Relaxed structures: Pnnm OsAs2(101) on Pmn21 Te2SO7(010)

2 cells of OsAs2(101) on 2 of Te2SO7(010), with [11-1] along [100]; the film is strained by +4.9% and +0.7% in the plane and −1.0% along its normal. The learned potential PET-MAD placed the film on the substrate, for up to three pairs of terminations. DFT then relaxed up to 6 Å on each side of the interface, with the rest of the substrate held and the rest of the film rigid, and the same atoms of each slab alone.

The interface (72 As, 84 O, 36 Os, 12 S and 24 Te atoms), relaxed in r2SCAN+rVV10:
228
Lattice="0 8.8242 0 -9.1958 0 0 0 0 60.48" pbc="T T F"
O -8.877 4.415 7.144
O -4.279 4.415 7.144
S -4.868 4.416 8.431
S -0.27 4.416 8.431
O -5.733 3.195 8.646
O -1.135 3.195 8.646
O -5.73 5.638 8.649
O -1.132 5.638 8.649
O -8.465 4.413 9.562
O -3.867 4.413 9.562
Te -6.893 2.673 10.415
Te -2.295 2.673 10.415
Te -6.9 6.148 10.423
Te -2.302 6.148 10.423
O -5.221 1.97 11.03
O -0.623 1.97 11.03
O -5.231 6.855 11.037
O -0.633 6.855 11.037
O -6.379 4.411 11.084
O -1.781 4.411 11.084
O -7.51 2.403 12.338
O -2.912 2.403 12.338
O -7.518 6.41 12.345
O -2.92 6.41 12.345
O -8.683 8.822 12.375
O -4.085 8.822 12.375
Te -4.602 1.777 12.945
Te -0.004 1.777 12.945
Te -4.606 7.047 12.95
Te -0.009 7.047 12.95
O -9.06 4.412 13.942
O -4.462 4.412 13.942
O -6.175 0 14.071
O -1.577 0 14.071
O -8.094 1.22 14.862
O -3.496 1.22 14.862
O -8.094 7.604 14.862
O -3.496 7.604 14.862
S -7.258 0 15.067
S -2.66 0 15.067
S -4.959 4.412 15.313
S -0.361 4.412 15.313
O -5.795 3.192 15.518
O -1.197 3.192 15.518
O -5.795 5.632 15.518
O -1.197 5.632 15.518
O -8.473 4.412 16.308
O -3.876 4.412 16.308
O -6.761 0 16.438
O -2.163 0 16.438
Te -6.914 2.643 17.415
Te -2.316 2.643 17.415
Te -6.914 6.181 17.415
Te -2.316 6.181 17.415
O -5.194 2.091 18
O -0.596 2.091 18
O -6.479 4.412 18.025
O -1.881 4.412 18.025
O -5.194 6.733 18
O -0.596 6.733 18
O -8.778 0 19.286
O -4.18 0 19.286
O -7.493 2.321 19.31
O -2.895 2.321 19.31
O -7.493 6.503 19.31
O -2.895 6.503 19.31
Te -4.615 1.769 19.895
Te -0.017 1.769 19.895
Te -4.615 7.055 19.895
Te -0.017 7.055 19.895
O -9.06 4.412 20.872
O -4.462 4.412 20.872
O -6.175 0 21.002
O -1.577 0 21.002
O -8.094 1.22 21.793
O -3.496 1.22 21.793
O -8.094 7.604 21.793
O -3.496 7.604 21.793
S -7.258 0 21.998
S -2.66 0 21.998
S -4.959 4.412 22.243
S -0.361 4.412 22.243
O -5.795 3.192 22.448
O -1.197 3.192 22.448
O -5.795 5.632 22.448
O -1.197 5.632 22.448
O -8.473 4.412 23.239
O -3.876 4.412 23.239
O -6.757 0 23.372
O -2.164 0.002 23.373
Te -2.319 2.629 24.325
Te -6.91 6.188 24.342
Te -6.924 2.651 24.379
Te -2.323 6.163 24.369
O -0.621 2.001 24.902
O -6.406 4.421 24.93
O -1.804 4.394 24.923
O -5.207 6.798 24.94
O -5.239 2.029 25.023
O -0.631 6.781 24.999
O -8.679 0 26.206
O -2.892 2.408 26.248
O -4.082 8.81 26.229
O -7.587 2.5 26.264
O -2.964 6.321 26.27
O -7.489 6.41 26.256
Te -0.055 1.748 26.817
Te -4.63 7.049 26.842
Te -4.562 1.737 26.884
Te -9.173 7.08 26.867
O -6.234 0.103 27.613
O -1.596 8.708 27.562
O -8.103 1.281 28.624
O -3.288 1.123 28.724
O -3.397 7.524 28.683
O -7.968 7.679 28.713
S -7.176 0.116 28.778
S -2.482 8.7 28.783
O -1.625 8.603 29.945
O -6.426 0.255 29.997
As -2.983 2.163 31.705
As -8.834 3.359 31.748
As -7.57 6.469 31.811
As -4.226 7.71 31.97
Os -1.88 4.225 32.198
Os -6.641 4.361 32.223
Os -6.399 8.663 32.182
Os -1.963 8.776 32.154
As -8.837 0.898 32.4
As -5.465 2.126 32.422
As -4.261 5.222 32.373
As -0.921 6.48 32.361
As -1.854 3.151 34.309
As -7.707 4.361 34.349
As -6.477 7.554 34.331
As -3.094 8.768 34.315
Os -5.366 0.989 34.695
Os -0.756 0.953 34.676
Os -5.349 5.375 34.724
Os -0.78 5.394 34.724
As -7.663 1.968 35.135
As -4.286 3.179 35.139
As -3.064 6.374 35.133
As -8.898 7.58 35.116
As -1.96 0.977 36.885
As -0.743 4.194 36.891
As -6.558 5.389 36.885
As -5.341 8.606 36.891
Os -8.845 2.004 37.323
Os -4.247 2.004 37.325
Os -8.845 6.416 37.325
Os -4.247 6.416 37.323
As -6.534 3.043 37.763
As -3.161 4.23 37.755
As -1.937 7.456 37.763
As -7.759 8.642 37.755
As -4.245 0.834 39.508
As -0.864 2.029 39.501
As -8.843 5.246 39.508
As -5.461 6.441 39.501
Os -7.749 3.056 39.94
Os -3.151 3.055 39.941
Os -7.749 7.468 39.941
Os -3.151 7.468 39.94
As -6.663 0.87 40.371
As -5.438 4.095 40.379
As -2.065 5.282 40.371
As -0.84 8.507 40.379
As -3.149 1.885 42.124
As -8.963 3.081 42.117
As -7.747 6.297 42.124
As -4.365 7.493 42.117
Os -6.653 4.107 42.556
Os -2.055 4.107 42.557
Os -6.653 8.519 42.557
Os -2.055 8.52 42.556
As -8.94 0.735 42.996
As -5.567 1.922 42.988
As -4.342 5.147 42.996
As -0.969 6.334 42.988
As -2.053 2.937 44.74
As -7.867 4.133 44.733
As -6.651 7.349 44.74
As -3.269 8.545 44.733
Os -5.556 0.747 45.173
Os -0.959 0.747 45.172
Os -5.557 5.159 45.172
Os -0.959 5.159 45.173
As -7.844 1.787 45.612
As -4.471 2.974 45.604
As -3.246 6.199 45.612
As -9.069 7.386 45.604
As -2.173 0.772 47.349
As -6.771 5.184 47.349
As -0.957 3.989 47.356
As -5.554 8.401 47.356
Os -9.059 1.799 47.788
Os -4.46 1.799 47.789
Os -9.058 6.211 47.789
Os -4.461 6.211 47.788
As -6.748 2.839 48.228
As -3.375 4.025 48.22
As -2.15 7.251 48.228
As -7.973 8.437 48.22
As -4.394 0.656 49.995
As -1.033 1.864 49.988
As -8.991 5.068 49.995
As -5.631 6.276 49.988
Os -7.934 2.877 50.409
Os -3.312 2.854 50.407
Os -7.909 7.266 50.407
Os -3.336 7.289 50.409
As -6.829 0.672 50.809
As -5.605 3.899 50.806
As -2.231 5.084 50.809
As -1.007 8.312 50.806
As -3.22 1.738 52.808
As -9.058 2.966 52.794
As -7.817 6.15 52.808
As -4.46 7.378 52.794
Os -6.69 3.887 52.915
Os -2.255 4.017 52.929
Os -2.092 8.299 52.915
Os -6.853 8.429 52.929
As -9.07 0.489 53.347
As -4.473 4.902 53.347
As -5.757 1.731 53.374
As -1.159 6.143 53.374

The strained slab of Pnnm OsAs2(101) alone (72 As and 36 Os atoms), relaxed in r2SCAN+rVV10:
108
Lattice="0 8.8242 0 -9.1958 0 0 0 0 35.84" pbc="T T F"
As -2.946 2.053 7.1
As -8.832 3.301 7.143
As -7.544 6.465 7.1
As -4.234 7.713 7.143
Os -1.839 4.183 7.558
Os -6.604 4.319 7.59
Os -6.437 8.595 7.558
Os -2.007 8.731 7.59
As -8.847 0.814 7.723
As -5.494 2.048 7.724
As -4.249 5.226 7.723
As -0.896 6.46 7.724
As -1.823 3.122 9.677
As -7.683 4.342 9.697
As -6.421 7.535 9.677
As -3.085 8.754 9.697
Os -0.715 0.944 10.071
Os -5.349 0.968 10.082
Os -5.313 5.356 10.071
Os -0.751 5.38 10.082
As -7.645 1.938 10.491
As -4.275 3.148 10.486
As -3.047 6.35 10.491
As -8.873 7.56 10.486
As -1.935 0.958 12.249
As -6.533 5.37 12.249
As -0.719 4.175 12.256
As -5.317 8.587 12.256
Os -8.821 1.985 12.688
Os -4.223 1.985 12.689
Os -8.82 6.397 12.689
Os -4.223 6.397 12.688
As -6.51 3.025 13.128
As -3.137 4.211 13.12
As -1.912 7.437 13.128
As -7.735 8.623 13.12
As -4.22 0.815 14.872
As -0.839 2.01 14.865
As -8.818 5.227 14.872
As -5.437 6.422 14.865
Os -7.725 3.037 15.304
Os -3.126 3.037 15.305
Os -7.724 7.449 15.305
Os -3.127 7.449 15.304
As -6.639 0.851 15.736
As -5.414 4.077 15.744
As -2.041 5.263 15.736
As -0.816 8.489 15.744
As -3.124 1.867 17.488
As -8.939 3.062 17.481
As -7.722 6.279 17.488
As -4.341 7.474 17.481
Os -6.629 4.089 17.92
Os -2.03 4.089 17.921
Os -6.628 8.501 17.921
Os -2.031 8.501 17.92
As -8.916 0.716 18.36
As -5.543 1.903 18.352
As -4.318 5.128 18.36
As -0.945 6.315 18.352
As -2.028 2.918 20.104
As -7.843 4.114 20.098
As -6.626 7.33 20.104
As -3.245 8.526 20.098
Os -5.532 0.728 20.537
Os -0.935 0.728 20.536
Os -5.533 5.141 20.536
Os -0.934 5.14 20.537
As -7.82 1.768 20.976
As -4.446 2.955 20.968
As -3.222 6.18 20.976
As -9.044 7.367 20.968
As -2.149 0.753 22.714
As -0.932 3.97 22.72
As -6.747 5.166 22.714
As -5.53 8.382 22.72
Os -9.034 1.78 23.152
Os -4.436 1.78 23.153
Os -9.034 6.192 23.153
Os -4.436 6.192 23.152
As -6.723 2.82 23.592
As -3.35 4.007 23.584
As -2.126 7.232 23.592
As -7.948 8.419 23.584
As -4.369 0.637 25.359
As -1.008 1.846 25.352
As -8.967 5.049 25.359
As -5.606 6.258 25.352
Os -3.287 2.835 25.771
Os -7.91 2.859 25.774
Os -7.885 7.247 25.771
Os -3.312 7.271 25.774
As -6.805 0.653 26.173
As -5.581 3.881 26.17
As -2.207 5.065 26.173
As -0.983 8.293 26.17
As -3.195 1.72 28.172
As -9.033 2.947 28.158
As -7.793 6.132 28.172
As -4.436 7.359 28.158
Os -6.666 3.868 28.28
Os -2.231 3.999 28.293
Os -2.068 8.28 28.28
Os -6.828 8.411 28.293
As -9.046 0.471 28.711
As -5.733 1.712 28.738
As -4.448 4.883 28.711
As -1.135 6.124 28.738
